Relaxed point defects in HgMo7N28Si14 (P-6)

Each is one defect in a periodic cell, named by the atoms that it adds and removes. Nearby atoms may have rearranged, and its site needn't be the most stable one. Unless it was free, the lattice is the bulk crystal's, which may come from another functional.

N in place of one Hg atom (Hg2Mo21N85Si42, charge -1), loosely relaxed in r2SCAN+rVV10:
150
Lattice="0 0 13.04 11.4683 6.6212 0 0 13.2425 0" pbc="T T T"
Mo 2.18 1.892 0.003
Mo 3.818 6.618 0
Mo 8.737 7.564 0.001
Mo 6 8.51 -0.001
Mo 3.268 9.458 0.011
Mo 0.543 10.418 0.042
Mo 5.452 11.348 0.001
Mo 2.708 12.293 0.047
Mo 0.003 13.232 0.047
Mo 9.283 17.968 0.002
N 0.535 1.601 1.245
N 2.728 3.466 1.249
N 4.912 5.357 1.245
N 2.177 6.298 1.242
N 7.095 7.251 1.245
N 4.364 8.193 1.249
N 1.63 9.124 1.247
N 9.274 9.148 1.24
N 6.548 10.085 1.243
N 11.459 11.038 1.239
N 8.733 11.976 1.234
N 6.009 12.924 1.238
N 3.3 13.89 1.239
N 10.914 13.864 1.235
N 8.187 14.808 1.231
N 5.47 15.768 1.238
N 10.354 16.684 1.237
N 7.644 17.653 1.246
N 9.814 6.302 1.259
N 3.822 11.031 1.263
N 1.079 11.988 1.369
Si 0.533 1.621 2.98
Si 2.731 3.467 2.988
Si 4.914 5.361 2.98
Si 2.18 6.297 2.977
Si 9.828 6.285 3.003
Si 7.095 7.249 2.981
Si 4.36 8.198 2.985
Si 1.631 9.126 2.978
Si 9.28 9.135 2.974
Si 6.546 10.08 2.978
Si 3.798 11.026 3.003
Si 11.461 11.047 2.976
Si 8.734 11.97 2.967
Si 6.006 12.914 2.973
Si 3.353 13.909 2.961
Si 10.917 13.866 2.969
Si 8.179 14.802 2.965
Si 5.483 15.783 2.974
Si 10.344 16.678 2.966
Si 7.65 17.658 2.983
Si 1.059 11.983 3.379
N 1.729 13.725 3.391
N 3.867 2.241 3.477
N 1.084 3.192 3.484
N 6.015 4.111 3.479
N 3.277 5.044 3.474
N 0.54 5.994 3.473
N 8.175 5.993 3.484
N 5.456 6.937 3.474
N 2.726 7.861 3.471
N 10.371 7.883 3.463
N 7.642 8.825 3.475
N 4.917 9.767 3.483
N 2.205 10.639 3.499
N 9.824 10.717 3.469
N 7.1 11.656 3.465
N 4.378 12.609 3.475
N 9.277 13.545 3.457
N 6.547 14.494 3.46
N 11.453 15.43 3.466
N 8.707 16.364 3.469
N 10.81 18.214 3.48
N 1.274 12.989 4.733
Hg 3.819 6.626 6.515
Hg 7.645 13.244 6.504
N 1.087 3.146 9.562
N 6.004 4.098 9.555
N 3.272 5.039 9.564
N 0.543 5.986 9.55
N 8.19 5.991 9.565
N 5.456 6.937 9.568
N 2.722 7.883 9.572
N 10.371 7.879 9.568
N 7.638 8.826 9.557
N 4.904 9.774 9.566
N 2.175 10.721 9.583
N 9.825 10.716 9.55
N 7.092 11.661 9.558
N 4.361 12.608 9.567
N 1.632 13.551 9.583
N 9.281 13.555 9.554
N 6.547 14.501 9.558
N 3.817 15.443 9.563
N 11.465 15.449 9.562
N 8.736 16.395 9.558
N 10.921 18.286 9.58
Si 8.733 11.977 10.049
Si 0.541 1.57 10.07
Si 2.725 3.461 10.059
Si 7.643 4.413 10.057
Si 4.911 5.357 10.059
Si 2.179 6.303 10.058
Si 9.829 6.304 10.073
Si 7.096 7.251 10.061
Si 4.361 8.198 10.065
Si 1.63 9.146 10.075
Si 9.278 9.14 10.054
Si 6.544 10.086 10.058
Si 3.812 11.035 10.075
Si 11.464 11.031 10.051
Si 1.086 11.981 10.089
Si 5.999 12.924 10.055
Si 3.269 13.868 10.071
Si 10.92 13.871 10.051
Si 8.188 14.817 10.05
Si 5.455 15.763 10.054
Si 10.374 16.71 10.068
N 0.541 1.567 11.804
N 2.726 3.464 11.792
N 7.644 4.415 11.789
N 4.911 5.358 11.791
N 2.181 6.302 11.79
N 9.836 6.303 11.807
N 7.097 7.25 11.793
N 4.36 8.198 11.797
N 9.276 9.14 11.786
N 1.629 9.152 11.807
N 6.542 10.085 11.79
N 3.805 11.039 11.81
N 11.464 11.032 11.783
N 1.086 11.982 11.83
N 8.732 11.975 11.78
N 6 12.921 11.786
N 3.268 13.865 11.804
N 10.922 13.868 11.781
N 8.187 14.814 11.78
N 5.459 15.767 11.786
N 10.38 16.712 11.8
Mo 4.366 3.782 13.038
Mo 1.633 4.725 13.036
Mo 6.551 5.674 13.038
Mo 1.086 7.562 13.035
Mo 10.913 9.457 13.033
Mo 8.183 10.402 13.03
Mo 10.371 12.292 13.027
Mo 7.641 13.235 13.027
Mo 4.917 14.188 13.03
Mo 9.825 15.125 13.024
Mo 7.101 16.078 13.03

N in place of one Mo atom (Hg3Mo20N85Si42, charge +1), loosely relaxed in r2SCAN+rVV10:
150
Lattice="0 0 13.04 11.4683 6.6212 0 0 13.2425 0" pbc="T T T"
Mo 2.195 1.898 0.017
Mo 4.359 3.781 0.019
Mo 1.639 4.735 0.001
Mo 6.55 5.674 0.005
Mo 3.817 6.633 0.005
Mo 1.091 7.578 0.003
Mo 8.745 7.555 0.004
Mo 6.008 8.501 0.004
Mo 3.287 9.49 0.001
Mo 10.93 9.454 0.006
Mo 8.216 10.377 0.007
Mo 5.538 11.366 0.007
Mo 10.388 12.296 0.006
Mo 2.713 12.358 0.042
Mo -0.001 13.239 0.002
Mo 7.616 13.168 0.008
Mo 9.797 15.124 0.001
Mo 7.037 16.104 0.043
N 7.65 4.419 1.246
N 4.904 5.366 1.249
N 2.182 6.313 1.249
N 9.833 6.294 1.246
N 7.103 7.242 1.248
N 4.365 8.21 1.246
N 1.643 9.158 1.244
N 6.575 10.06 1.249
N 3.833 11.086 1.243
N 1.082 11.975 1.243
N 8.762 11.956 1.248
N 10.916 13.881 1.247
N 8.138 14.817 1.243
N 10.368 16.699 1.242
N 0.551 1.58 1.251
N 2.734 3.464 1.255
N 0.009 4.413 1.251
N 9.298 9.127 1.254
N 6.116 12.8 1.267
N 3.148 13.8 1.267
N 5.545 15.89 1.268
Si 0.554 1.569 2.995
Si 2.737 3.459 2.998
Si 0.007 4.409 2.992
Si 4.918 5.356 2.994
Si 2.185 6.306 2.987
Si 9.834 6.297 2.985
Si 7.104 7.245 2.987
Si 4.371 8.201 2.983
Si 1.642 9.146 2.984
Si 9.292 9.134 2.993
Si 6.566 10.081 2.995
Si 3.834 11.044 2.987
Si 1.096 11.979 2.994
Si 8.744 11.966 2.993
Si 6.027 12.904 2.972
Si 3.283 13.86 2.98
Si 10.924 13.87 2.984
Si 8.181 14.809 2.984
Si 5.471 15.763 2.981
Si 10.375 16.7 2.982
Si 7.643 17.652 2.998
N 1.099 3.146 3.485
N 6.01 4.105 3.509
N 3.276 5.04 3.475
N 0.548 5.989 3.479
N 8.197 5.983 3.478
N 5.463 6.937 3.468
N 2.732 7.884 3.471
N 10.383 7.871 3.475
N 0.004 8.825 3.476
N 7.655 8.815 3.482
N 4.92 9.776 3.471
N 2.193 10.721 3.474
N 9.841 10.709 3.483
N 7.12 11.642 3.514
N 4.385 12.613 3.48
N 1.637 13.55 3.501
N 9.284 13.553 3.462
N 6.548 14.491 3.47
N 3.831 15.439 3.461
N 8.736 16.385 3.472
N 10.925 18.275 3.468
Hg 3.833 6.626 6.52
Hg 0.062 13.22 6.516
Hg 7.684 13.267 6.518
N 3.802 2.231 9.465
N 7.124 11.635 9.528
N 1.087 3.15 9.561
N 6.003 4.089 9.581
N 3.275 5.052 9.57
N 0.545 5.991 9.569
N 8.195 5.974 9.571
N 5.463 6.931 9.583
N 2.734 7.886 9.571
N 10.387 7.871 9.574
N 0.005 8.825 9.564
N 7.655 8.811 9.567
N 4.92 9.78 9.583
N 2.201 10.723 9.576
N 9.838 10.71 9.566
N 4.386 12.617 9.554
N 1.654 13.555 9.587
N 9.277 13.556 9.593
N 6.542 14.49 9.566
N 8.733 16.379 9.578
N 10.932 18.277 9.577
Si 2.72 3.48 10.041
Si 3.299 13.895 9.961
Si 5.434 15.751 9.963
Si 0.551 1.577 10.068
Si 0 4.414 10.061
Si 4.91 5.36 10.072
Si 2.181 6.313 10.061
Si 9.835 6.295 10.06
Si 7.106 7.24 10.064
Si 4.372 8.201 10.065
Si 1.644 9.146 10.058
Si 9.292 9.134 10.058
Si 6.568 10.076 10.059
Si 3.836 11.047 10.079
Si 1.102 11.974 10.063
Si 8.744 11.966 10.061
Si 6.036 12.892 10.065
Si 10.921 13.873 10.063
Si 8.177 14.809 10.084
Si 10.377 16.699 10.058
Si 7.648 17.644 10.064
N 3.383 14.024 11.738
N 5.294 15.687 11.74
N 0.56 1.575 11.806
N 2.715 3.488 11.785
N 0.006 4.414 11.799
N 4.908 5.355 11.809
N 2.182 6.316 11.799
N 9.833 6.297 11.795
N 7.103 7.241 11.8
N 4.367 8.209 11.801
N 9.298 9.129 11.795
N 1.644 9.156 11.795
N 6.577 10.059 11.804
N 3.853 11.106 11.822
N 1.11 11.997 11.8
N 8.762 11.956 11.806
N 6.124 12.788 11.768
N 10.915 13.879 11.8
N 8.115 14.8 11.825
N 10.366 16.698 11.794
N 7.622 17.638 11.802
N 4.451 14.726 12.435
Mo 0.543 10.402 13.036
Mo 9.284 17.96 13.037

N in place of one Mo atom (Hg3Mo20N85Si42, charge -1), loosely relaxed in r2SCAN+rVV10:
150
Lattice="0 0 13.04 11.4683 6.6212 0 0 13.2425 0" pbc="T T T"
Mo 2.184 1.878 -0.001
Mo 1.591 4.67 -0.001
Mo 6.549 5.666 -0.001
Mo 8.742 7.549 -0.001
Mo 1.057 7.6 -0.001
Mo 3.277 9.456 -0.001
Mo 10.93 9.464 -0.001
Mo 8.153 10.322 -0.001
Mo 2.727 12.294 -0.001
N 9.5 12.59 -0.001
Mo 0.001 13.236 -0.001
Mo 4.885 14.195 -0.001
Mo 9.88 15.1 -0.001
Mo 9.284 17.962 -0.001
N 8.721 11.966 1.118
N 0.552 1.559 1.248
N 2.742 3.448 1.248
N 0.061 4.341 1.232
N 4.909 5.357 1.244
N 2.143 6.293 1.23
N 9.832 6.294 1.246
N 7.094 7.241 1.245
N 4.357 8.185 1.248
N 9.284 9.123 1.241
N 1.651 9.17 1.247
N 6.525 10.061 1.242
N 5.953 12.932 1.249
N 8.203 14.804 1.235
N 5.463 15.766 1.246
N 10.381 16.713 1.242
N 7.645 17.647 1.247
N 3.818 11.032 1.252
N 1.097 11.984 1.252
N 3.27 13.867 1.255
N 11.012 14.026 1.272
Si 0.032 4.406 2.924
Si 8.798 11.997 2.907
Si 0.56 1.579 2.98
Si 2.735 3.459 2.981
Si 4.917 5.357 2.975
Si 2.179 6.301 2.957
Si 9.837 6.307 2.976
Si 7.106 7.248 2.977
Si 4.372 8.195 2.979
Si 9.295 9.143 2.966
Si 1.644 9.152 2.985
Si 6.566 10.08 2.968
Si 3.832 11.034 2.987
Si 1.102 11.983 2.984
Si 6.018 12.931 2.976
Si 3.287 13.87 2.989
Si 10.963 13.899 2.957
Si 8.208 14.82 2.96
Si 5.469 15.765 2.978
Si 10.392 16.709 2.981
Si 7.654 17.653 2.98
N 9.845 10.728 3.426
N 7.151 11.671 3.386
N 9.312 13.56 3.429
N 1.109 3.141 3.509
N 6.014 4.098 3.48
N 3.279 5.042 3.464
N 0.551 5.987 3.47
N 8.198 5.988 3.479
N 5.467 6.934 3.474
N 2.733 7.88 3.466
N 10.383 7.883 3.471
N 7.655 8.826 3.477
N 0.02 8.855 3.533
N 4.928 9.774 3.485
N 2.198 10.726 3.489
N 4.387 12.607 3.493
N 1.651 13.554 3.485
N 6.569 14.503 3.469
N 3.838 15.444 3.486
N 8.748 16.392 3.476
N 10.929 18.29 3.474
Hg 3.813 6.615 6.519
Hg 11.457 6.627 6.518
Hg 7.671 13.171 6.518
N 1.109 3.142 9.529
N 0.02 8.855 9.505
N 2.198 10.727 9.548
N 4.387 12.608 9.544
N 6.014 4.099 9.558
N 3.28 5.043 9.573
N 0.551 5.988 9.567
N 8.198 5.989 9.558
N 5.467 6.935 9.563
N 2.733 7.881 9.57
N 10.383 7.884 9.565
N 7.655 8.826 9.56
N 4.928 9.775 9.552
N 9.845 10.728 9.611
N 7.152 11.672 9.65
N 1.651 13.555 9.552
N 9.312 13.561 9.608
N 6.569 14.504 9.568
N 3.838 15.444 9.551
N 8.748 16.393 9.562
N 10.93 18.291 9.564
Si 3.287 13.87 10.048
Si 0.56 1.579 10.057
Si 2.735 3.46 10.057
Si 0.032 4.406 10.113
Si 4.917 5.358 10.062
Si 2.179 6.302 10.08
Si 9.837 6.307 10.061
Si 7.106 7.249 10.061
Si 4.372 8.196 10.058
Si 9.295 9.144 10.071
Si 1.644 9.153 10.052
Si 6.566 10.081 10.068
Si 3.833 11.035 10.05
Si 1.102 11.983 10.053
Si 8.798 11.998 10.129
Si 6.018 12.931 10.06
Si 10.963 13.899 10.08
Si 8.208 14.821 10.078
Si 5.469 15.766 10.059
Si 10.392 16.71 10.056
Si 7.654 17.654 10.058
N 0.552 1.559 11.789
N 2.741 3.448 11.79
N 0.061 4.341 11.805
N 4.909 5.357 11.793
N 2.143 6.293 11.807
N 9.832 6.294 11.791
N 7.094 7.241 11.792
N 4.357 8.185 11.789
N 9.284 9.123 11.796
N 1.651 9.171 11.79
N 6.526 10.061 11.795
N 3.818 11.032 11.785
N 1.097 11.985 11.786
N 5.952 12.932 11.788
N 3.27 13.868 11.782
N 11.012 14.026 11.766
N 8.203 14.805 11.803
N 5.463 15.766 11.792
N 10.381 16.713 11.795
N 7.645 17.647 11.791
N 8.721 11.966 11.919
Mo 4.369 3.782 13.039
Mo 3.796 6.609 13.039
Mo 5.984 8.493 13.038
Mo 0.551 10.421 13.039
Mo 5.435 11.343 13.038
Mo 7.535 13.228 13.038
Mo 7.104 16.071 13.039

N in place of one Mo atom (Hg3Mo20N85Si42, charge -3), loosely relaxed in r2SCAN+rVV10:
150
Lattice="0 0 13.04 11.4683 6.6212 0 0 13.2425 0" pbc="T T T"
Mo 2.157 1.876 0.014
Mo 4.361 3.789 0.006
Mo 1.641 4.737 0.007
Mo 6.554 5.677 0.011
Mo 3.823 6.626 0.007
Mo 1.096 7.575 0.008
Mo 8.769 7.552 0.026
Mo 6.018 8.505 0.004
Mo 10.934 9.431 0.015
Mo 3.282 9.46 0.01
Mo 8.197 10.396 0
Mo 5.456 11.346 0.003
Mo 2.703 12.301 0.024
Mo 10.384 12.298 0.005
Mo 7.646 13.24 0.004
Mo 4.906 14.186 0.001
Mo 9.831 15.137 0.007
Mo 7.098 16.083 0.007
Mo 0.544 10.436 0.052
Mo 9.304 17.993 0.052
N 0.57 1.642 1.246
N 8.74 11.979 1.25
N 6.005 12.924 1.249
N 2.73 3.479 1.258
N 0.006 4.425 1.26
N 7.637 4.409 1.263
N 4.914 5.364 1.257
N 2.187 6.314 1.257
N 9.729 6.276 1.267
N 7.097 7.251 1.264
N 4.377 8.198 1.257
N 1.644 9.139 1.263
N 9.295 9.141 1.252
N 6.556 10.085 1.251
N 3.831 11.03 1.264
N 1.158 11.895 1.267
N 3.267 13.876 1.251
N 10.926 13.878 1.257
N 8.191 14.819 1.253
N 5.456 15.765 1.251
N 10.377 16.715 1.275
Si 0.546 1.575 2.914
Si 9.833 6.305 2.937
Si 1.092 11.983 2.937
Si 2.716 3.465 2.986
Si 0.01 4.406 2.988
Si 7.647 4.424 2.997
Si 4.913 5.359 2.986
Si 2.185 6.308 2.987
Si 7.11 7.242 2.994
Si 4.374 8.198 2.987
Si 9.296 9.133 2.975
Si 1.644 9.157 2.997
Si 6.558 10.082 2.979
Si 3.815 11.032 2.994
Si 8.743 11.976 2.976
Si 6.001 12.924 2.975
Si 3.261 13.87 2.974
Si 10.928 13.877 2.985
Si 8.191 14.822 2.98
Si 5.452 15.765 2.978
Si 10.38 16.723 3.002
N 3.82 2.206 3.487
N 1.094 3.162 3.528
N 6.001 4.095 3.494
N 3.276 5.047 3.491
N 0.548 5.996 3.497
N 8.181 5.986 3.537
N 5.46 6.934 3.493
N 2.735 7.883 3.491
N 10.378 7.88 3.48
N 0.002 8.828 3.499
N 7.65 8.828 3.491
N 4.923 9.77 3.498
N 2.194 10.712 3.537
N 9.831 10.721 3.488
N 7.101 11.665 3.478
N 4.37 12.613 3.489
N 1.637 13.557 3.48
N 9.285 13.558 3.481
N 6.55 14.502 3.478
N 8.734 16.392 3.498
N 10.924 18.287 3.497
Hg 0.007 0.045 6.458
Hg 3.809 6.629 6.519
Hg 7.642 13.245 6.516
N 1.099 3.172 9.536
N 10.383 7.893 9.543
N 1.641 13.57 9.543
N 10.917 18.271 9.49
N 3.825 2.215 9.558
N 6.014 4.107 9.566
N 3.282 5.055 9.564
N 0.55 6.001 9.555
N 8.201 5.995 9.577
N 5.466 6.943 9.562
N 2.73 7.896 9.569
N 0.004 8.833 9.561
N 7.649 8.831 9.553
N 4.916 9.779 9.552
N 2.182 10.731 9.574
N 9.834 10.727 9.557
N 7.102 11.669 9.565
N 4.371 12.616 9.554
N 9.287 13.563 9.567
N 6.553 14.509 9.568
N 8.736 16.397 9.563
Si 9.852 6.307 10.003
Si 1.077 11.996 10.002
Si 0.554 1.597 10.096
Si 2.728 3.475 10.075
Si 0.007 4.418 10.072
Si 4.918 5.367 10.073
Si 2.186 6.314 10.07
Si 7.106 7.26 10.079
Si 4.373 8.205 10.069
Si 9.291 9.146 10.079
Si 1.635 9.153 10.088
Si 6.557 10.089 10.067
Si 3.826 11.044 10.076
Si 8.743 11.982 10.072
Si 6.006 12.929 10.071
Si 3.274 13.879 10.079
Si 10.928 13.878 10.072
Si 8.192 14.823 10.074
Si 5.458 15.772 10.074
Si 10.377 16.712 10.08
Si 7.652 17.659 10.089
N 0.553 1.593 11.789
N 2.729 3.473 11.797
N 0.004 4.42 11.795
N 7.661 4.422 11.81
N 4.917 5.366 11.798
N 2.187 6.317 11.795
N 10.002 6.27 11.755
N 7.117 7.243 11.796
N 4.374 8.199 11.795
N 9.288 9.138 11.791
N 1.633 9.166 11.809
N 6.553 10.083 11.791
N 3.809 11.035 11.793
N 8.743 11.983 11.796
N 0.937 12.06 11.753
N 6.006 12.923 11.795
N 3.272 13.871 11.792
N 10.928 13.88 11.797
N 8.191 14.822 11.799
N 5.458 15.772 11.798
N 10.378 16.715 11.8
N 11.352 19.526 12.288

N in place of one Mo atom (Hg3Mo20N85Si42, charge -5), loosely relaxed in r2SCAN+rVV10:
150
Lattice="0 0 13.04 11.4683 6.6212 0 0 13.2425 0" pbc="T T T"
Mo 6.574 5.703 0.028
Mo 3.838 6.635 0.019
Mo 1.099 7.555 0.003
Mo 8.752 7.572 0
Mo 6.025 8.527 0.007
Mo 3.286 9.456 -0.001
Mo 7.608 13.258 0.012
Mo 9.826 15.119 0.007
Mo 9.291 17.981 0.007
Mo 4.456 3.816 0.057
Mo 7.13 16.097 0.073
N 0.575 1.564 1.209
N 2.753 3.422 1.24
N 0.024 4.398 1.243
N 9.842 6.314 1.25
N 1.637 9.137 1.245
N 9.311 9.144 1.243
N 3.823 11.028 1.241
N 1.07 11.963 1.237
N 8.75 11.973 1.249
N 6.044 12.902 1.245
N 3.145 13.8 1.23
N 7.701 4.466 1.29
N 4.943 5.414 1.302
N 2.192 6.294 1.252
N 7.124 7.277 1.27
N 4.385 8.211 1.258
N 6.571 10.094 1.253
N 10.935 13.858 1.25
N 8.209 14.801 1.273
N 10.373 16.701 1.254
N 5.664 16.016 1.391
Si 0.578 1.566 2.939
Si 2.761 3.447 2.948
Si 6.012 12.943 2.907
Si 3.299 13.87 2.887
Si 0.022 4.403 2.968
Si 7.646 4.428 3.019
Si 4.946 5.368 3.03
Si 2.203 6.299 2.973
Si 9.844 6.311 2.975
Si 7.121 7.272 2.996
Si 4.387 8.217 2.978
Si 1.647 9.15 2.965
Si 9.305 9.151 2.968
Si 6.571 10.113 2.975
Si 3.837 11.056 2.952
Si 1.104 11.992 2.958
Si 8.74 11.98 2.971
Si 10.932 13.867 2.972
Si 8.189 14.815 2.988
Si 5.499 15.788 3.009
Si 10.376 16.71 2.976
N 1.111 3.146 3.476
N 3.288 5.04 3.489
N 0.563 5.985 3.487
N 8.214 6.017 3.519
N 5.481 6.969 3.514
N 2.742 7.885 3.478
N 10.399 7.89 3.465
N 0.009 8.825 3.486
N 7.671 8.845 3.499
N 4.928 9.787 3.49
N 2.191 10.72 3.478
N 9.853 10.722 3.486
N 7.121 11.667 3.518
N 4.377 12.615 3.476
N 1.638 13.554 3.504
N 9.304 13.553 3.49
N 6.574 14.498 3.53
N 3.84 15.442 3.484
N 8.747 16.397 3.51
N 10.927 18.284 3.483
N 6.033 4.156 3.641
Hg 3.824 6.607 6.524
Hg 11.388 6.597 6.493
Hg 7.648 13.245 6.521
N 1.575 13.527 9.413
N 1.082 3.139 9.524
N 8.172 5.968 9.548
N 10.355 7.867 9.538
N 7.645 8.809 9.543
N 4.918 9.748 9.545
N 2.174 10.703 9.543
N 9.831 10.709 9.547
N 7.108 11.639 9.516
N 4.374 12.567 9.486
N 3.788 15.414 9.523
N 10.893 18.263 9.54
N 5.987 4.056 9.615
N 3.28 5.036 9.556
N 0.549 5.981 9.554
N 5.459 6.915 9.567
N 2.729 7.873 9.567
N 9.278 13.548 9.565
N 6.535 14.493 9.576
N 11.46 15.436 9.556
N 8.721 16.379 9.559
Si 0.544 1.547 10.024
Si 1.076 11.975 10.045
Si 3.241 13.806 10.011
Si 2.725 3.444 10.065
Si 0.001 4.396 10.059
Si 4.911 5.339 10.104
Si 2.188 6.292 10.076
Si 9.813 6.288 10.053
Si 7.098 7.24 10.071
Si 4.373 8.187 10.077
Si 1.632 9.138 10.073
Si 9.28 9.133 10.06
Si 6.557 10.085 10.064
Si 3.825 11.024 10.059
Si 8.722 11.968 10.073
Si 5.99 12.901 10.127
Si 10.913 13.859 10.073
Si 8.167 14.804 10.097
Si 5.407 15.707 10.1
Si 10.357 16.694 10.071
Si 7.63 17.631 10.096
N 3.057 13.668 11.638
N 0.555 1.557 11.754
N 2.741 3.493 11.765
N 0.019 4.405 11.782
N 7.645 4.421 11.811
N 4.935 5.389 11.822
N 2.197 6.298 11.799
N 9.82 6.305 11.777
N 7.113 7.26 11.794
N 4.384 8.194 11.797
N 1.634 9.131 11.793
N 9.298 9.138 11.783
N 6.569 10.084 11.785
N 3.828 11.006 11.774
N 1.043 11.942 11.77
N 8.742 11.976 11.793
N 6.033 12.891 11.785
N 10.929 13.858 11.794
N 8.185 14.822 11.802
N 10.361 16.698 11.792
N 5.341 15.716 11.852
N 4.464 15.094 12.729
Mo 2.276 1.799 12.956
Mo 1.665 4.707 13.034
Mo 10.951 9.447 13.024
Mo 0.53 10.394 13.036
Mo 8.206 10.403 13.038
Mo 5.459 11.383 13.034
Mo 2.73 12.262 13.007
Mo 10.383 12.282 13.038
Mo 11.462 19.853 13.021

N in place of one Mo atom (Hg3Mo20N85Si42, charge -2, atomic moments summing to 0.8 μB), loosely relaxed in r2SCAN+rVV10:
150
Lattice="0 0 13.04 11.4683 6.6212 0 0 13.2425 0" pbc="T T T"
Mo 2.148 1.903 0.001
Mo 4.367 3.787 0.002
Mo 1.643 4.745 0.001
Mo 6.553 5.674 0.011
Mo 3.824 6.631 0.005
Mo 8.773 7.546 0.029
Mo 1.095 7.577 0.007
Mo 6.021 8.511 0.004
Mo 10.96 9.446 0.001
Mo 3.283 9.457 0.01
Mo 0.557 10.43 0.044
Mo 8.206 10.394 -0.001
Mo 5.458 11.351 0.002
Mo 2.697 12.299 0.028
Mo 10.378 12.301 0.003
Mo 7.645 13.24 0.003
Mo 4.897 14.187 0
Mo 9.831 15.139 0.006
Mo 7.098 16.079 0.006
Mo 9.287 17.994 0.044
N 0.573 1.653 1.227
N 2.735 3.486 1.249
N 9.306 9.135 1.247
N 6.561 10.088 1.248
N 8.739 11.978 1.247
N 6.002 12.927 1.247
N 3.255 13.877 1.247
N 5.455 15.763 1.248
N 0.007 4.434 1.251
N 7.634 4.407 1.261
N 4.913 5.365 1.253
N 2.187 6.317 1.253
N 9.688 6.269 1.283
N 7.099 7.252 1.258
N 4.379 8.201 1.253
N 1.646 9.139 1.26
N 3.832 11.032 1.258
N 1.185 11.867 1.283
N 10.923 13.879 1.253
N 8.191 14.817 1.252
N 10.38 16.723 1.268
Si 0.546 1.576 2.912
Si 2.719 3.467 2.979
Si 0.008 4.409 2.981
Si 7.644 4.421 3.001
Si 4.912 5.359 2.984
Si 2.185 6.308 2.984
Si 9.824 6.3 2.956
Si 7.109 7.243 2.994
Si 4.375 8.199 2.985
Si 9.297 9.133 2.972
Si 1.646 9.154 3
Si 6.56 10.083 2.978
Si 3.817 11.032 2.995
Si 1.096 11.974 2.956
Si 8.742 11.976 2.976
Si 6.001 12.925 2.976
Si 3.261 13.871 2.972
Si 10.927 13.876 2.984
Si 8.191 14.82 2.982
Si 5.451 15.763 2.977
Si 10.38 16.721 3.002
N 3.818 2.205 3.48
N 1.093 3.159 3.506
N 5.999 4.094 3.488
N 3.276 5.047 3.484
N 0.548 5.996 3.49
N 8.175 5.983 3.544
N 5.461 6.935 3.485
N 2.736 7.882 3.484
N 10.381 7.877 3.467
N 0.002 8.828 3.493
N 7.652 8.827 3.484
N 4.924 9.772 3.489
N 2.198 10.707 3.544
N 9.832 10.719 3.48
N 7.1 11.665 3.475
N 4.367 12.613 3.484
N 1.632 13.557 3.468
N 9.285 13.557 3.477
N 6.55 14.503 3.475
N 8.735 16.392 3.492
N 10.923 18.286 3.495
Hg 0.021 0.065 6.47
Hg 3.821 6.637 6.52
Hg 7.646 13.248 6.518
N 1.105 3.188 9.51
N 10.916 18.27 9.492
N 3.824 2.218 9.562
N 6.015 4.111 9.57
N 3.287 5.066 9.562
N 0.553 6.011 9.554
N 8.208 6 9.588
N 5.473 6.95 9.571
N 2.734 7.906 9.572
N 10.389 7.893 9.556
N 0.005 8.837 9.564
N 7.653 8.836 9.561
N 4.917 9.788 9.561
N 2.18 10.742 9.585
N 9.836 10.728 9.561
N 7.103 11.673 9.567
N 4.369 12.623 9.56
N 1.636 13.575 9.554
N 9.288 13.566 9.57
N 6.553 14.512 9.57
N 8.736 16.4 9.565
Si 9.861 6.307 10.003
Si 1.07 12.003 10.002
Si 0.561 1.618 10.1
Si 2.729 3.486 10.062
Si 0.012 4.426 10.06
Si 7.653 4.419 10.085
Si 4.921 5.373 10.072
Si 2.189 6.322 10.064
Si 7.111 7.266 10.082
Si 4.376 8.212 10.069
Si 9.296 9.148 10.079
Si 1.636 9.158 10.085
Si 6.559 10.095 10.066
Si 3.826 11.052 10.077
Si 8.745 11.984 10.069
Si 6.006 12.934 10.068
Si 3.271 13.884 10.078
Si 10.928 13.882 10.069
Si 8.192 14.824 10.071
Si 5.458 15.775 10.07
Si 10.375 16.71 10.074
N 0.582 1.678 11.778
N 2.738 3.491 11.79
N 0.007 4.439 11.788
N 4.919 5.369 11.799
N 9.988 6.231 11.765
N 2.188 6.323 11.793
N 7.123 7.245 11.804
N 4.378 8.204 11.796
N 9.302 9.127 11.797
N 1.636 9.161 11.811
N 6.557 10.087 11.794
N 3.807 11.041 11.801
N 0.923 12.024 11.763
N 8.74 11.982 11.795
N 6.003 12.927 11.795
N 3.254 13.869 11.796
N 10.925 13.883 11.798
N 8.191 14.82 11.799
N 5.458 15.768 11.797
N 10.372 16.703 11.8
N 7.654 17.659 11.812
N 11.242 19.212 12.461
